Relaxed structures: BaLaTi2O6

In BaLaTi2O6, every Ti atom was replaced by Zr, Nb or Hf. Each began in the structure of BaLaTi2O6, and the atoms and the lattice relaxed within its symmetry.

BaLaTi2O6 (P4/mmm), relaxed in optPBE-vdW (VASP):
{"group": "P4/mmm", "cell": {"a": 4.002, "c": 7.969}, "sites": [["Ba", "1a", 0, 0, 0], ["La", "1b", 0, 0, 0.5], ["O", "1c", 0.5, 0.5, 0], ["O", "1d", 0.5, 0.5, 0.5], ["O", "4i", 0, 0.5, 0.267], ["Ti", "2h", 0.5, 0.5, 0.2532]]}

BaLaZr2O6 (P4/mmm), unstable to distortion according to a learned potential, relaxed in PBEsol (our DFT code):
{"group": "P4/mmm", "cell": {"a": 4.153, "c": 8.298}, "sites": [["Ba", "1a", 0, 0, 0], ["La", "1b", 0, 0, 0.5], ["O", "1c", 0.5, 0.5, 0], ["O", "1d", 0.5, 0.5, 0.5], ["O", "4i", 0, 0.5, 0.2692], ["Zr", "2h", 0.5, 0.5, 0.2537]]}

BaLaZr2O6 (P4/mmm), unstable to distortion according to a learned potential, relaxed in optPBE-vdW (VASP):
{"group": "P4/mmm", "cell": {"a": 4.209, "c": 8.407}, "sites": [["Ba", "1a", 0, 0, 0], ["La", "1b", 0, 0, 0.5], ["O", "1c", 0.5, 0.5, 0], ["O", "1d", 0.5, 0.5, 0.5], ["O", "4i", 0, 0.5, 0.2679], ["Zr", "2h", 0.5, 0.5, 0.2537]]}

BaLaZr2O6 (P4/mmm), unstable to distortion according to a learned potential, relaxed in HSE06 (our DFT code):
{"group": "P4/mmm", "cell": {"a": 4.166, "c": 8.309}, "sites": [["Ba", "1a", 0, 0, 0], ["La", "1b", 0, 0, 0.5], ["O", "1c", 0.5, 0.5, 0], ["O", "1d", 0.5, 0.5, 0.5], ["O", "4i", 0, 0.5, 0.2701], ["Zr", "2h", 0.5, 0.5, 0.2539]]}

BaLaNb2O6 (P4/mmm), unstable to distortion according to a learned potential, relaxed in PBEsol (our DFT code):
{"group": "P4/mmm", "cell": {"a": 4.056, "c": 8.077}, "sites": [["Ba", "1a", 0, 0, 0], ["La", "1b", 0, 0, 0.5], ["Nb", "2h", 0.5, 0.5, 0.253], ["O", "1c", 0.5, 0.5, 0], ["O", "1d", 0.5, 0.5, 0.5], ["O", "4i", 0, 0.5, 0.2638]]}

BaLaNb2O6 (P4/mmm), unstable to distortion according to a learned potential, relaxed in optPBE-vdW (VASP):
{"group": "P4/mmm", "cell": {"a": 4.112, "c": 8.187}, "sites": [["Ba", "1a", 0, 0, 0], ["La", "1b", 0, 0, 0.5], ["Nb", "2h", 0.5, 0.5, 0.2534], ["O", "1c", 0.5, 0.5, 0], ["O", "1d", 0.5, 0.5, 0.5], ["O", "4i", 0, 0.5, 0.264]]}

BaLaNb2O6 (P4/mmm), unstable to distortion according to a learned potential, relaxed in HSE06 (our DFT code):
{"group": "P4/mmm", "cell": {"a": 4.067, "c": 8.081}, "sites": [["Ba", "1a", 0, 0, 0], ["La", "1b", 0, 0, 0.5], ["Nb", "2h", 0.5, 0.5, 0.2529], ["O", "1c", 0.5, 0.5, 0], ["O", "1d", 0.5, 0.5, 0.5], ["O", "4i", 0, 0.5, 0.2654]]}

BaLaHf2O6 (P4/mmm), unstable to distortion according to a learned potential, relaxed in PBEsol (our DFT code):
{"group": "P4/mmm", "cell": {"a": 4.13, "c": 8.243}, "sites": [["Ba", "1a", 0, 0, 0], ["Hf", "2h", 0.5, 0.5, 0.253], ["La", "1b", 0, 0, 0.5], ["O", "1c", 0.5, 0.5, 0], ["O", "1d", 0.5, 0.5, 0.5], ["O", "4i", 0, 0.5, 0.267]]}

BaLaHf2O6 (P4/mmm), unstable to distortion according to a learned potential, relaxed in optPBE-vdW (VASP):
{"group": "P4/mmm", "cell": {"a": 4.175, "c": 8.329}, "sites": [["Ba", "1a", 0, 0, 0], ["Hf", "2h", 0.5, 0.5, 0.2531], ["La", "1b", 0, 0, 0.5], ["O", "1c", 0.5, 0.5, 0], ["O", "1d", 0.5, 0.5, 0.5], ["O", "4i", 0, 0.5, 0.2655]]}

BaLaHf2O6 (P4/mmm), unstable to distortion according to a learned potential, relaxed in HSE06 (our DFT code):
{"group": "P4/mmm", "cell": {"a": 4.149, "c": 8.264}, "sites": [["Ba", "1a", 0, 0, 0], ["Hf", "2h", 0.5, 0.5, 0.2531], ["La", "1b", 0, 0, 0.5], ["O", "1c", 0.5, 0.5, 0], ["O", "1d", 0.5, 0.5, 0.5], ["O", "4i", 0, 0.5, 0.2674]]}

BaLaZr2O6 (P4/mmm), held on the lattice of BaLaTi2O6, relaxed in r2SCAN (our DFT code):
{"group": "P4/mmm", "cell": {"a": 3.97, "c": 7.905}, "sites": [["Ba", "1a", 0, 0, 0], ["La", "1b", 0, 0, 0.5], ["O", "1c", 0.5, 0.5, 0], ["O", "1d", 0.5, 0.5, 0.5], ["O", "4i", 0, 0.5, 0.2696], ["Zr", "2h", 0.5, 0.5, 0.2511]]}

BaLaZr2O6 (P4/mmm), held on the lattice of BaLaTi2O6, relaxed in PBEsol (our DFT code):
{"group": "P4/mmm", "cell": {"a": 3.943, "c": 7.856}, "sites": [["Ba", "1a", 0, 0, 0], ["La", "1b", 0, 0, 0.5], ["O", "1c", 0.5, 0.5, 0], ["O", "1d", 0.5, 0.5, 0.5], ["O", "4i", 0, 0.5, 0.2712], ["Zr", "2h", 0.5, 0.5, 0.251]]}

BaLaZr2O6 (P4/mmm), held on the lattice of BaLaTi2O6, relaxed in optPBE-vdW (VASP):
{"group": "P4/mmm", "cell": {"a": 4.002, "c": 7.969}, "sites": [["Ba", "1a", 0, 0, 0], ["La", "1b", 0, 0, 0.5], ["O", "1c", 0.5, 0.5, 0], ["O", "1d", 0.5, 0.5, 0.5], ["O", "4i", 0, 0.5, 0.2689], ["Zr", "2h", 0.5, 0.5, 0.2512]]}

BaLaZr2O6 (P4/mmm), held on the lattice of BaLaTi2O6, relaxed in HSE06 (our DFT code):
{"group": "P4/mmm", "cell": {"a": 3.954, "c": 7.872}, "sites": [["Ba", "1a", 0, 0, 0], ["La", "1b", 0, 0, 0.5], ["O", "1c", 0.5, 0.5, 0], ["O", "1d", 0.5, 0.5, 0.5], ["O", "4i", 0, 0.5, 0.271], ["Zr", "2h", 0.5, 0.5, 0.251]]}
